Relaxed point defects in Hf4GaN2 (Cmcm)

Each is one defect in a periodic cell, named by the atoms that it adds and removes. Nearby atoms may have rearranged, and its site needn't be the most stable one. Unless it was free, the lattice is the bulk crystal's, which may come from another functional.

Se in place of one N atom (Ga10Hf40N19Se), relaxed in r2SCAN:
70
Lattice="-8.3343 -5.5204 0 16.6686 0 0 0 0 11.3671" pbc="T T T"
Hf 0.004 -0.027 0.008
N -1.668 -1.473 0.693
N 1.675 -1.473 0.693
N 5.008 -1.466 0.699
N 11.668 -1.466 0.699
Se 8.338 -1.356 0.727
Hf -3.342 -2.89 1.218
Hf 0.004 -2.897 1.205
Hf 3.349 -2.89 1.218
Hf 6.556 -3.055 1.256
Hf 10.12 -3.055 1.256
Ga -1.696 -4.297 2.832
Ga 1.703 -4.297 2.832
Hf 1.675 -0.878 2.845
Hf 15 -0.878 2.845
Ga -4.951 -4.371 2.903
Ga 4.958 -4.371 2.903
Ga 8.338 -4.344 2.869
Hf 5.03 -0.886 2.853
Hf 11.646 -0.886 2.853
Hf 8.338 -0.776 3.125
Hf -3.339 -2.88 4.474
Hf 0.004 -2.922 4.461
Hf 3.346 -2.88 4.474
Hf 6.673 -2.923 4.48
Hf 10.003 -2.923 4.48
N -1.663 -1.477 4.979
N 1.67 -1.477 4.979
N 5.012 -1.469 4.996
N 11.664 -1.469 4.996
N 8.338 -1.495 5.1
Hf -1.678 -5.511 5.737
Hf 1.685 -5.511 5.737
Hf 0.003 -0.02 5.674
Hf 3.345 -0.001 5.68
Hf 13.331 -0.001 5.679
N 6.677 -4.068 6.393
N 9.999 -4.068 6.394
N -3.336 -4.037 6.372
N 0.004 -4.028 6.397
N 3.343 -4.037 6.371
Hf 8.338 -2.653 6.937
Hf -1.667 -2.606 6.893
Hf 1.674 -2.606 6.893
Hf 5.022 -2.627 6.903
Hf 11.654 -2.627 6.903
Hf -6.635 -4.704 8.505
Hf 6.643 -4.704 8.505
Hf -3.335 -4.621 8.497
Hf 0.004 -4.601 8.53
Hf 3.342 -4.621 8.497
Ga 0.004 -1.197 8.502
Ga 3.375 -1.2 8.502
Ga 6.68 -1.153 8.519
Ga 9.996 -1.154 8.519
Ga 13.301 -1.2 8.502
Hf 8.338 -2.762 10.024
Hf -1.669 -2.564 10.127
Hf 1.676 -2.564 10.127
Hf 5.021 -2.616 10.131
Hf 11.655 -2.616 10.131
N -3.386 -3.993 10.634
N 0.004 -3.985 10.642
N 3.393 -3.994 10.634
N 6.661 -4.077 10.655
N 10.015 -4.076 10.655
Hf -1.861 -5.39 11.257
Hf 1.869 -5.39 11.257
Hf 3.314 -0.01 11.361
Hf 13.361 -0.01 11.361
